Relaxed structures: Fm-3m LuS(100) on R-3c LaAlO3(01-12)

2 cells of LuS(100) on 1 of LaAlO3(01-12), with [010] along [01-1-1]; the film is strained by +0.2% and +0.0% in the plane and +0.2% along its normal. The learned potential PET-MAD placed the film on the substrate, for up to three pairs of terminations. DFT then relaxed up to 6 Å on each side of the interface, with the rest of the substrate held and the rest of the film rigid, and the same atoms of each slab alone.

The interface (10 Al, 10 La, 10 Lu, 30 O and 10 S atoms), relaxed in r2SCAN+rVV10:
70
Lattice="5.3394 0 0 0 5.3496 0 0 0 46.08" pbc="T T F"
O 5.307 0.325 6.843
La 5.307 2.429 7.116
O 1.272 3.896 8.636
O 3.967 3.921 8.627
Al 5.299 5.266 8.636
O 1.316 1.389 8.877
O 3.975 1.41 8.879
Al 2.634 2.71 8.96
La 2.624 0.03 10.576
O 5.309 5.194 10.607
La 5.296 2.684 10.701
O 2.642 2.849 10.729
O 3.899 1.262 12.449
O 1.229 1.413 12.449
Al 5.309 0 12.555
Al 2.639 2.675 12.555
O 4.049 3.937 12.661
O 1.38 4.087 12.661
La 2.644 0 14.445
O 5.314 0.15 14.445
O 2.644 2.524 14.445
La 5.314 2.675 14.445
O 1.239 3.937 16.228
O 3.909 4.087 16.228
Al 5.319 0 16.334
Al 2.649 2.675 16.334
O 1.39 1.262 16.44
O 4.06 1.413 16.44
La 2.654 0 18.224
La 5.324 2.675 18.224
O 2.654 2.825 18.224
O 5.324 5.199 18.224
O 3.919 1.262 20.007
O 1.249 1.413 20.007
Al 2.66 2.68 20.092
Al 5.328 5.344 20.119
O 4.067 3.941 20.204
O 1.399 4.093 20.22
La -0.001 2.666 21.944
O 5.324 0.11 22.039
O 2.662 2.555 21.959
La 2.669 5.338 22.1
Al 2.665 2.658 23.757
O 1.307 3.954 23.833
O 4.006 3.968 23.841
Al 5.334 0.016 23.987
O 1.322 1.39 23.952
O 4.023 1.406 23.951
La 5.335 2.695 25.484
O 5.336 5.29 25.936
Lu 5.338 5.336 27.938
S 2.668 5.339 28.34
S 5.338 2.66 28.403
Lu 2.668 2.663 28.525
S -0.001 5.341 30.993
Lu 2.669 5.342 31.04
Lu 0 2.666 31.064
S 2.669 2.668 31.082
S 0 2.671 33.722
Lu 2.67 2.671 33.722
Lu 0 5.346 33.722
S 2.67 5.346 33.722
Lu 0.001 2.672 36.416
S 2.671 2.673 36.356
S 0.001 5.348 36.356
Lu 2.671 5.347 36.416
Lu 2.672 2.671 38.918
Lu 0.002 5.346 38.918
S 0.003 2.672 39.237
S 2.673 5.347 39.237

The slab of R-3c LaAlO3(01-12) alone (10 Al, 10 La and 30 O atoms), relaxed in r2SCAN+rVV10:
50
Lattice="5.3394 0 0 0 5.3496 0 0 0 32" pbc="T T F"
O 5.307 0.325 6.514
La 5.307 2.429 6.787
O 1.272 3.896 8.307
O 3.967 3.921 8.297
Al 5.299 5.266 8.307
O 1.316 1.389 8.548
O 3.975 1.41 8.55
Al 2.634 2.71 8.631
La 2.624 0.03 10.247
O 5.309 5.194 10.278
La 5.296 2.684 10.372
O 2.642 2.849 10.4
O 3.899 1.262 12.12
O 1.229 1.413 12.12
Al 5.309 0 12.226
Al 2.639 2.675 12.226
O 4.049 3.937 12.332
O 1.38 4.087 12.332
La 2.644 0 14.116
O 5.314 0.15 14.116
O 2.644 2.524 14.116
La 5.314 2.675 14.116
O 1.239 3.937 15.899
O 3.909 4.087 15.899
Al 5.319 0 16.005
Al 2.649 2.675 16.005
O 1.39 1.262 16.111
O 4.06 1.413 16.111
La 2.654 0 17.895
La 5.324 2.675 17.895
O 2.654 2.825 17.895
O 5.324 5.199 17.895
O 3.919 1.262 19.678
O 1.249 1.413 19.678
Al 5.328 0.007 19.803
Al 2.659 2.672 19.765
O 4.063 3.949 19.901
O 1.395 4.093 19.915
O 2.662 2.494 21.615
La 0.002 2.677 21.645
O 5.325 0.171 21.743
La 2.672 5.332 21.77
Al 2.666 2.654 23.383
O 1.331 3.955 23.453
O 3.982 3.97 23.46
Al 5.336 0.065 23.72
O 1.329 1.442 23.729
O 4.02 1.459 23.727
La 5.336 2.867 25.224
O 5.336 5.003 25.506

The strained slab of Fm-3m LuS(100) alone (10 Lu and 10 S atoms), relaxed in r2SCAN+rVV10:
20
Lattice="5.3394 0 0 0 5.3496 0 0 0 25.6" pbc="T T F"
S 5.321 2.652 7.272
S 2.652 5.327 7.272
Lu 2.652 2.652 7.666
Lu 5.321 5.327 7.666
Lu 5.324 2.655 10.055
Lu 2.654 5.329 10.055
S 2.654 2.655 10.208
S 5.324 5.33 10.208
Lu 2.655 2.656 12.802
S 5.325 2.656 12.802
S 2.655 5.331 12.802
Lu 5.325 5.331 12.802
S 2.655 2.657 15.436
S 5.325 5.332 15.436
Lu 5.326 2.656 15.496
Lu 2.656 5.331 15.496
Lu 2.657 2.655 17.998
Lu 5.327 5.33 17.998
S 5.327 2.656 18.317
S 2.658 5.331 18.317
